Relaxed structures from a DFT study of interstitial F at the threading mixed (a+c) dislocation in GaN (P63mc)

They can include metastable forms and reference structures, such as a clean host or a free molecule. Learned potentials proposed many of the starting structures, and made any amorphous part.

The host after the guest has left (336 Ga and 336 N atoms), relaxed in r2SCAN:
672
Lattice="19.2073 -19.3712 2.4399 18.9034 19.3712 -3.2153 0 0 10.3674" pbc="T T T"
N 21.718 9.221 -1.76
N 16.958 12.003 -1.796
N 23.345 12.002 -1.772
N 20.178 11.989 -1.717
N 15.425 14.875 -1.675
N 18.727 14.773 -1.591
N 21.928 14.767 -1.598
Ga 28.047 7.46 -1.515
Ga 13.711 10.105 -1.498
Ga 15.312 7.271 -1.353
Ga 26.458 10.17 -1.368
N 20.633 17.538 -1.383
N 17.453 17.576 -1.367
Ga 24.918 7.433 -1.205
Ga 16.91 10.12 -1.227
Ga 23.308 10.165 -1.166
Ga 24.947 12.921 -1.169
Ga 15.361 12.976 -1.21
Ga 26.622 4.73 -1.149
Ga 18.558 7.35 -1.122
Ga 21.765 7.393 -1.079
Ga 20.127 10.136 -1.119
Ga 18.588 12.903 -1.067
Ga 21.785 12.911 -1.056
Ga 23.512 4.657 -0.955
Ga 20.34 4.615 -0.917
Ga 17.154 15.707 -0.91
Ga 20.368 15.675 -0.887
Ga 28.589 2.107 -0.841
Ga 22.298 1.873 -0.661
Ga 25.447 1.935 -0.741
Ga 19.088 18.455 -0.658
Ga 35.331 0.972 -0.592
Ga 32.202 1.264 -0.611
Ga 19.142 1.824 -0.635
Ga 27.302 -0.756 -0.437
N 32.576 4.793 -0.376
N 7.084 4.64 -0.263
Ga 12.854 0.536 -0.118
Ga 34.171 3.786 -0.107
N 10.36 4.57 -0.093
Ga 9.886 0.84 0.046
N 8.868 7.391 -0.048
Ga 3.569 0.92 0.082
Ga 6.735 0.913 0.061
N 10.536 10.188 0.122
N 12.129 7.309 0.247
Ga 16.795 -3.796 0.31
Ga 5.446 3.696 0.283
Ga 8.658 3.661 0.35
N 29.561 4.813 0.251
N 13.732 4.395 0.425
N 27.986 7.482 0.425
Ga 7.213 6.467 0.467
N 13.755 10.133 0.471
Ga 11.934 3.567 0.575
N 15.344 7.262 0.619
N 26.413 10.192 0.576
N 12.207 -4.766 0.727
Ga 31.195 4.088 0.707
Ga 10.433 6.404 0.661
N 24.895 7.429 0.74
N 16.934 10.111 0.738
Ga 15.405 -6.582 0.83
N 26.593 4.707 0.792
N 18.575 7.327 0.841
N 20.127 10.135 0.838
N 23.286 10.173 0.784
N 15.41 12.955 0.753
N 24.904 12.952 0.78
N 10.649 -7.428 0.886
Ga 31.297 -6.599 0.904
N 17.135 4.497 0.933
Ga 29.614 6.617 0.875
N 21.766 7.379 0.875
Ga 12.097 9.183 0.905
N 18.595 12.914 0.893
N 21.764 12.931 0.898
N 20.366 4.582 1.043
N 23.522 4.632 0.996
Ga 13.685 6.274 1.044
N 33.497 -1.613 1.075
N 28.642 2.037 1.108
Ga 28.026 9.283 1.059
N 17.218 15.727 1.051
N 20.359 15.708 1.069
N 7.556 -7.379 1.244
Ga 13.85 -4.058 1.184
N 25.485 1.892 1.217
Ga 15.306 9.143 1.235
Ga 13.759 11.987 1.171
Ga 12.283 -6.578 1.335
N 9.23 -4.66 1.275
N 32.238 1.358 1.323
N 19.17 1.78 1.324
N 22.33 1.838 1.296
Ga 26.508 6.545 1.303
Ga 24.888 9.257 1.345
N 19.061 18.497 1.296
N 30.282 -0.453 1.364
N 35.364 1.043 1.367
N 16.013 1.636 1.352
Ga 28.197 3.858 1.379
Ga 16.968 6.387 1.423
Ga 18.529 9.191 1.436
Ga 16.968 11.965 1.418
Ga 10.7 -9.232 1.498
N 6.165 -4.602 1.515
N 27.341 -0.814 1.508
Ga 23.379 6.486 1.514
Ga 21.73 9.226 1.471
Ga 20.178 11.973 1.51
Ga 23.353 11.995 1.462
Ga 33.11 -3.417 1.562
N 11.206 -1.982 1.571
N 21.081 -0.963 1.632
N 24.236 -0.918 1.57
Ga 15.604 3.507 1.588
Ga 20.201 6.449 1.555
Ga 18.76 14.743 1.636
Ga 21.929 14.748 1.633
Ga 15.592 14.784 1.564
N 29.551 -3.465 1.682
N 8.062 -1.846 1.7
N 14.768 -1.364 1.704
N 17.907 -1.056 1.711
Ga 18.816 3.649 1.741
Ga 25.138 3.747 1.654
Ga 9.171 -6.499 1.785
N 4.9 -1.828 1.788
Ga 35.148 -0.829 1.817
N 12.836 0.569 1.811
Ga 22.002 3.701 1.752
N 34.147 3.876 1.827
Ga 20.618 17.516 1.845
Ga 10.836 -3.82 1.855
N 23.045 -3.708 1.902
N 26.277 -3.66 1.896
Ga 32.071 -0.604 1.908
Ga 27.151 1.065 1.925
Ga 17.454 17.54 1.858
N 19.882 -3.748 2
N 3.598 0.944 2.037
N 6.761 0.942 2.016
N 9.901 0.884 1.998
Ga 23.97 0.957 1.999
Ga 30.36 1.501 1.989
N 23.074 -14.722 2.141
N 24.838 -6.455 2.129
Ga 7.773 -3.705 2.149
N 30.966 -3.424 2.141
Ga 17.673 0.83 2.096
Ga 20.809 0.912 2.054
Ga 33.845 2.021 2.143
N 19.905 -14.718 2.209
N 21.636 -6.485 2.167
N 16.778 -3.879 2.247
Ga 29.03 -1.61 2.171
N 5.474 3.721 2.241
N 21.638 -11.976 2.276
N 24.836 -11.965 2.259
N 23.281 -9.22 2.251
N 26.503 -9.191 2.314
N 28.104 -6.401 2.272
Ga 4.638 -3.688 2.282
Ga 22.718 -1.835 2.338
Ga 25.878 -1.776 2.291
Ga 14.658 0.576 2.252
N 8.69 3.699 2.312
N 16.788 -14.653 2.397
N 18.482 -11.964 2.437
N 20.103 -9.243 2.354
N 18.484 -6.535 2.363
Ga 19.559 -1.882 2.419
Ga 12.885 -1.404 2.412
Ga 9.711 -1.002 2.398
N 7.239 6.488 2.427
Ga 16.397 -2.034 2.527
Ga 3.351 -0.921 2.524
Ga 6.525 -0.929 2.474
N 11.966 3.595 2.533
N 31.067 3.781 2.523
Ga 19.607 -18.451 2.565
N 16.946 -9.25 2.618
Ga 24.693 -4.574 2.605
Ga 28.002 -4.48 2.634
N 10.469 6.427 2.628
Ga 21.478 -15.682 2.746
Ga 21.504 -4.618 2.66
Ga 11.568 1.697 2.727
Ga 8.389 1.817 2.744
Ga 5.216 1.851 2.735
N 15.344 -11.928 2.755
Ga 23.254 -7.362 2.819
N 15.348 -6.554 2.769
N 31.407 -6.404 2.812
Ga 18.397 -4.68 2.845
Ga 2.048 1.85 2.764
N 29.549 6.555 2.813
Ga 18.339 -15.675 2.858
Ga 23.229 -12.904 2.862
Ga 21.706 -10.148 2.935
Ga 24.884 -10.118 2.908
Ga 20.1 -7.405 2.938
Ga 26.466 -7.31 2.866
Ga 32.677 4.696 2.872
N 12.127 9.188 2.876
Ga 20.068 -12.915 2.951
Ga 28.087 -10.122 3.05
N 13.795 -9.232 3.01
N 13.733 -3.773 3.002
Ga 7.103 4.613 2.959
N 13.742 6.291 3.022
N 27.976 9.255 2.999
Ga 18.561 -10.158 3.118
Ga 10.364 4.526 3.119
N 13.743 12.042 3.135
Ga 16.945 -12.881 3.185
N 12.212 -11.884 3.197
Ga 16.977 -7.434 3.23
Ga 29.694 -7.302 3.193
N 26.452 6.498 3.246
Ga 8.854 7.375 3.169
N 15.324 9.158 3.205
N 12.222 -6.521 3.274
Ga 15.324 -4.716 3.325
N 28.101 3.754 3.32
N 24.858 9.24 3.292
Ga 10.497 10.183 3.338
Ga 15.422 -10.136 3.448
N 10.644 -9.198 3.439
N 16.989 6.374 3.388
N 18.538 9.191 3.397
N 21.72 9.218 3.425
N 16.975 11.985 3.385
N 23.347 12 3.412
Ga 31.652 -4.495 3.547
N 33.357 -3.505 3.461
N 15.544 3.518 3.528
Ga 29.699 4.759 3.498
N 20.188 6.427 3.512
N 23.344 6.454 3.465
Ga 12.086 7.287 3.457
N 20.184 11.985 3.468
N 15.513 14.824 3.528
Ga 13.838 -12.794 3.595
N 25.073 3.689 3.6
N 18.746 14.767 3.6
N 21.934 14.765 3.587
Ga 13.848 -7.438 3.669
N 9.112 -6.457 3.729
N 18.774 3.62 3.699
N 21.951 3.658 3.706
Ga 13.767 4.41 3.66
Ga 28.047 7.459 3.669
Ga 13.694 10.142 3.688
N 10.742 -3.735 3.79
N 35.14 -0.799 3.77
N 32.12 -0.576 3.837
Ga 15.308 7.277 3.831
Ga 26.458 10.17 3.816
N 20.636 17.536 3.803
N 17.458 17.562 3.819
Ga 12.274 -10.099 3.868
N 27.09 0.986 3.882
N 30.295 1.347 3.924
Ga 12.358 -4.722 3.972
N 17.623 0.789 4.045
N 20.754 0.862 4.007
N 23.906 0.901 3.954
Ga 26.624 4.724 4.036
Ga 24.919 7.431 3.979
Ga 16.912 10.11 3.957
Ga 23.309 10.163 4.019
Ga 15.369 12.934 3.968
Ga 24.948 12.92 4.015
Ga 10.717 -7.41 4.13
N 7.71 -3.655 4.094
N 28.985 -1.783 4.138
N 33.849 2.097 4.094
Ga 17.092 4.549 4.147
Ga 18.559 7.346 4.062
Ga 21.766 7.39 4.105
Ga 20.128 10.133 4.066
Ga 18.592 12.897 4.117
Ga 21.788 12.91 4.129
N 4.596 -3.648 4.233
N 25.826 -1.844 4.24
N 14.62 0.549 4.185
Ga 23.515 4.652 4.229
N 22.663 -1.889 4.291
Ga 33.507 -1.724 4.327
N 12.83 -1.327 4.347
Ga 28.6 2.091 4.349
Ga 20.342 4.613 4.267
Ga 17.167 15.691 4.287
Ga 20.373 15.672 4.3
N 19.505 -1.938 4.373
N 6.471 -0.881 4.429
N 9.653 -0.949 4.358
Ga 25.46 1.92 4.442
N 19.634 -18.419 4.521
Ga 7.586 -7.381 4.484
Ga 9.263 -4.687 4.519
N 16.392 -2.113 4.477
N 3.308 -0.879 4.479
Ga 19.145 1.823 4.548
Ga 22.304 1.869 4.523
Ga 19.086 18.45 4.526
N 21.445 -4.662 4.611
N 24.644 -4.62 4.56
N 27.953 -4.55 4.61
Ga 30.324 -0.54 4.612
Ga 35.346 0.984 4.595
Ga 32.206 1.258 4.569
Ga 15.992 1.711 4.574
N 21.5 -15.659 4.699
Ga 27.366 -0.809 4.731
N 11.505 1.783 4.685
N 2.005 1.891 4.718
N 5.174 1.892 4.69
N 8.351 1.866 4.7
N 18.349 -15.636 4.807
N 23.24 -12.888 4.817
N 23.229 -7.383 4.775
N 26.464 -7.337 4.83
N 18.317 -4.739 4.79
Ga 6.166 -4.619 4.751
Ga 11.155 -2.071 4.805
Ga 24.219 -0.883 4.801
N 32.576 4.796 4.807
N 20.063 -12.897 4.9
N 21.692 -10.147 4.885
N 24.891 -10.118 4.865
N 20.053 -7.426 4.886
Ga 8.034 -1.881 4.927
Ga 14.74 -1.283 4.941
Ga 17.887 -0.995 4.933
Ga 21.06 -0.924 4.859
N 7.086 4.641 4.921
N 28.119 -10.116 5.014
Ga 4.877 -1.851 5.017
N 16.917 -12.855 5.126
N 18.526 -10.157 5.062
N 29.738 -7.301 5.15
Ga 23.015 -3.674 5.123
Ga 26.224 -3.627 5.091
Ga 12.855 0.536 5.065
Ga 34.172 3.79 5.075
N 10.361 4.572 5.091
N 8.868 7.393 5.136
N 16.908 -7.465 5.173
Ga 19.866 -3.708 5.231
Ga 9.887 0.84 5.23
Ga 6.738 0.913 5.245
Ga 18.098 -17.497 5.277
N 15.206 -4.808 5.262
Ga 29.484 -3.539 5.316
Ga 3.574 0.921 5.266
N 10.531 10.202 5.31
Ga 19.958 -14.751 5.443
Ga 23.11 -14.749 5.37
N 15.366 -10.152 5.389
Ga 21.632 -6.457 5.399
Ga 24.812 -6.424 5.358
N 31.374 -4.424 5.441
N 29.555 4.817 5.435
N 12.127 7.316 5.431
N 13.77 -12.831 5.535
Ga 21.667 -11.986 5.508
Ga 24.844 -11.974 5.484
Ga 23.284 -9.21 5.48
Ga 26.482 -9.186 5.534
Ga 28.041 -6.374 5.491
Ga 16.798 -3.797 5.493
Ga 5.448 3.696 5.466
Ga 8.659 3.662 5.533
Ga 16.862 -14.701 5.638
Ga 20.128 -9.234 5.591
N 13.773 -7.472 5.61
Ga 18.504 -6.506 5.603
N 13.733 4.399 5.61
Ga 7.213 6.468 5.649
N 27.984 7.484 5.608
Ga 18.533 -11.982 5.676
N 13.731 10.166 5.658
N 12.21 -10.126 5.807
Ga 11.935 3.569 5.758
Ga 10.433 6.407 5.844
N 15.338 7.275 5.803
N 26.411 10.193 5.76
Ga 16.993 -9.261 5.859
N 12.209 -4.766 5.911
Ga 31.192 4.102 5.89
N 24.894 7.429 5.924
N 16.925 10.122 5.922
N 15.378 12.96 5.935
Ga 15.408 -11.965 5.996
Ga 15.406 -6.582 6.013
Ga 31.303 -6.303 6
N 26.594 4.706 5.977
N 18.572 7.332 6.025
N 20.121 10.139 6.022
N 23.283 10.175 5.968
N 24.9 12.953 5.964
N 10.65 -7.429 6.069
N 17.133 4.502 6.117
Ga 29.611 6.62 6.06
N 21.763 7.382 6.058
Ga 12.09 9.194 6.083
N 18.576 12.917 6.076
N 21.755 12.933 6.082
N 20.364 4.585 6.226
N 23.52 4.634 6.179
Ga 13.683 6.28 6.227
Ga 28.024 9.285 6.243
N 17.116 15.719 6.246
Ga 13.852 -9.263 6.254
N 33.479 -1.695 6.285
N 28.643 2.029 6.297
Ga 13.701 12.047 6.307
N 20.323 15.705 6.256
Ga 12.279 -11.924 6.44
N 7.557 -7.38 6.427
Ga 13.852 -4.058 6.367
N 25.479 1.897 6.398
Ga 15.293 9.163 6.409
Ga 12.284 -6.578 6.518
N 9.231 -4.66 6.459
N 30.289 -0.52 6.54
N 32.241 1.335 6.509
N 16.012 1.638 6.535
N 19.168 1.782 6.507
N 22.327 1.841 6.479
Ga 26.507 6.545 6.486
Ga 24.886 9.258 6.529
N 19.038 18.491 6.48
Ga 33.096 -3.582 6.553
N 35.358 1.019 6.555
Ga 28.198 3.855 6.563
Ga 16.964 6.394 6.604
Ga 18.521 9.198 6.619
Ga 16.941 11.98 6.604
Ga 23.347 11.998 6.645
Ga 10.699 -9.232 6.682
N 6.168 -4.602 6.699
N 27.326 -0.808 6.674
Ga 20.198 6.452 6.739
Ga 23.377 6.488 6.698
Ga 21.725 9.23 6.655
Ga 20.166 11.98 6.693
Ga 15.419 14.801 6.713
N 11.206 -1.982 6.755
N 21.075 -0.961 6.815
N 24.223 -0.913 6.754
Ga 15.602 3.51 6.771
Ga 25.136 3.749 6.835
Ga 18.701 14.747 6.816
Ga 21.907 14.75 6.815
N 8.063 -1.846 6.884
N 14.767 -1.363 6.887
N 17.904 -1.055 6.894
Ga 18.814 3.652 6.923
Ga 22 3.703 6.935
Ga 9.172 -6.499 6.969
Ga 10.837 -3.82 7.039
N 26.178 -3.667 7.048
N 4.901 -1.829 6.973
Ga 35.137 -0.864 6.998
N 12.836 0.569 6.994
N 34.147 3.869 7.009
Ga 17.421 17.535 7.042
Ga 20.602 17.515 7.028
N 23.013 -3.707 7.079
Ga 32.094 -0.589 7.076
Ga 27.136 1.062 7.099
N 18.057 -17.448 7.231
N 19.87 -3.747 7.182
N 29.314 -3.474 7.193
N 3.598 0.944 7.221
N 6.761 0.941 7.2
N 9.901 0.884 7.182
Ga 20.805 0.914 7.237
Ga 23.964 0.96 7.182
Ga 30.352 1.472 7.161
N 23.076 -14.722 7.324
N 24.821 -6.46 7.318
Ga 7.774 -3.705 7.333
Ga 17.671 0.832 7.279
Ga 33.847 2.015 7.326
N 19.908 -14.716 7.393
N 24.835 -11.968 7.442
N 23.277 -9.224 7.434
N 21.629 -6.486 7.352
N 16.773 -3.879 7.43
Ga 28.979 -1.607 7.397
Ga 14.658 0.577 7.435
N 5.474 3.72 7.424
N 21.638 -11.977 7.459
N 20.101 -9.244 7.538
N 26.494 -9.2 7.496
N 18.48 -6.535 7.547
N 28.061 -6.408 7.458
Ga 4.64 -3.688 7.467
Ga 22.707 -1.835 7.519
Ga 25.86 -1.78 7.46
N 8.69 3.698 7.496
N 16.79 -14.65 7.581
N 18.482 -11.963 7.621
Ga 19.554 -1.881 7.602
Ga 12.886 -1.404 7.595
Ga 9.711 -1.003 7.582
N 7.237 6.486 7.61
Ga 19.615 -18.447 7.749
Ga 16.395 -2.033 7.71
Ga 3.352 -0.922 7.709
Ga 6.525 -0.929 7.658
N 11.967 3.595 7.717
N 31.073 3.785 7.7
N 16.945 -9.25 7.801
Ga 21.485 -4.619 7.844
Ga 24.64 -4.578 7.787
Ga 27.831 -4.49 7.828
N 10.468 6.425 7.811
Ga 21.481 -15.681 7.93
N 15.344 -11.927 7.938
Ga 11.568 1.696 7.911
Ga 2.047 1.848 7.948
Ga 8.389 1.816 7.927
Ga 5.215 1.851 7.919
Ga 18.343 -15.67 8.043
Ga 23.228 -12.905 8.046
Ga 23.243 -7.368 8.004
N 15.346 -6.553 7.952
N 31.351 -6.291 7.977
Ga 18.39 -4.68 8.029
N 29.551 6.557 7.997
Ga 20.069 -12.915 8.135
Ga 21.703 -10.15 8.118
Ga 24.88 -10.123 8.091
Ga 20.095 -7.407 8.123
Ga 26.448 -7.324 8.052
Ga 7.102 4.611 8.142
Ga 32.68 4.695 8.055
N 12.126 9.185 8.06
Ga 28.085 -10.116 8.225
N 13.794 -9.231 8.194
N 13.73 -3.772 8.185
N 13.743 6.29 8.205
N 27.976 9.256 8.183
Ga 18.559 -10.158 8.302
Ga 29.69 -7.271 8.323
Ga 10.363 4.524 8.303
N 13.758 12.026 8.289
Ga 16.945 -12.88 8.368
N 12.21 -11.883 8.381
Ga 16.975 -7.434 8.414
N 26.451 6.503 8.429
Ga 8.851 7.368 8.352
N 15.333 9.152 8.381
N 12.22 -6.52 8.458
Ga 15.321 -4.715 8.509
N 28.1 3.765 8.5
N 24.857 9.242 8.475
Ga 10.478 10.15 8.521
Ga 15.421 -10.135 8.631
N 10.642 -9.197 8.623
N 33.032 -3.589 8.554
N 16.991 6.373 8.57
N 23.342 6.458 8.648
Ga 12.086 7.279 8.641
N 18.534 9.198 8.58
N 15.544 3.518 8.711
Ga 29.705 4.76 8.681
N 20.187 6.43 8.695
Ga 13.838 -12.791 8.779
Ga 31.223 -4.42 8.75
N 25.069 3.698 8.782
Ga 13.766 4.408 8.843
Ga 13.846 -7.438 8.853
N 9.11 -6.456 8.912
N 35.093 -0.828 8.947
N 18.773 3.621 8.882
N 21.949 3.662 8.889
N 10.739 -3.735 8.974
N 32.076 -0.575 9.01
Ga 12.272 -10.098 9.052
N 23.898 0.909 9.138
N 27.068 1.013 9.06
N 30.289 1.375 9.097
Ga 12.356 -4.722 9.156
N 17.621 0.79 9.229
N 20.749 0.864 9.19
Ga 10.715 -7.409 9.314
N 7.704 -3.655 9.279
N 28.906 -1.645 9.338
N 33.845 2.093 9.273
Ga 17.092 4.549 9.33
N 4.582 -3.649 9.419
N 25.8 -1.834 9.419
N 14.618 0.55 9.368
N 22.649 -1.888 9.474
Ga 33.437 -1.745 9.487
N 12.828 -1.326 9.531
N 9.65 -0.95 9.542
N 19.499 -1.937 9.556
N 6.465 -0.882 9.613
N 19.634 -18.423 9.705
Ga 7.583 -7.379 9.668
Ga 9.26 -4.686 9.703
N 16.39 -2.112 9.66
N 3.297 -0.881 9.663
N 21.431 -4.663 9.797
N 24.604 -4.617 9.75
N 27.79 -4.55 9.796
Ga 30.292 -0.479 9.815
Ga 15.99 1.712 9.758
N 21.499 -15.66 9.883
Ga 6.158 -4.618 9.935
N 11.504 1.782 9.869
N 1.998 1.889 9.902
N 5.171 1.892 9.874
N 8.349 1.866 9.884
N 18.348 -15.644 9.992
N 23.239 -12.89 10.001
N 24.889 -10.121 10.05
N 23.224 -7.387 9.96
N 26.459 -7.344 10.018
N 18.311 -4.739 9.974
Ga 11.153 -2.07 9.989
Ga 21.052 -0.921 10.043
Ga 24.2 -0.877 9.982
N 20.062 -12.9 10.084
N 21.69 -10.149 10.07
N 20.05 -7.428 10.07
Ga 29.367 -3.45 10.09
Ga 8.03 -1.881 10.111
Ga 14.738 -1.283 10.125
Ga 17.884 -0.994 10.117
N 18.525 -10.158 10.246
N 28.11 -10.122 10.193
Ga 4.87 -1.851 10.201
N 16.917 -12.858 10.31
N 29.729 -7.303 10.319
Ga 22.993 -3.671 10.312
Ga 26.164 -3.612 10.298
N 16.907 -7.466 10.357
N 15.204 -4.808 10.447
Ga 19.858 -3.707 10.417
Ga 18.093 -17.507 10.46
Ga 24.806 -6.423 10.538
Ga 19.956 -14.754 10.627
Ga 23.109 -14.75 10.554
N 15.366 -10.152 10.572
Ga 21.629 -6.458 10.583
N 13.772 -12.831 10.719
Ga 21.666 -11.988 10.692
Ga 24.843 -11.975 10.669
Ga 23.282 -9.211 10.665
Ga 26.477 -9.186 10.72
Ga 28.02 -6.345 10.67
Ga 16.861 -14.705 10.821
Ga 20.127 -9.235 10.775
N 13.772 -7.472 10.793
Ga 18.502 -6.506 10.787
Ga 18.532 -11.983 10.86
N 12.211 -10.126 10.991
Ga 16.993 -9.261 11.043
Ga 15.409 -11.965 11.18
Ga 13.852 -9.263 11.438
Ga 12.28 -11.923 11.624
N 18.046 -17.458 12.413
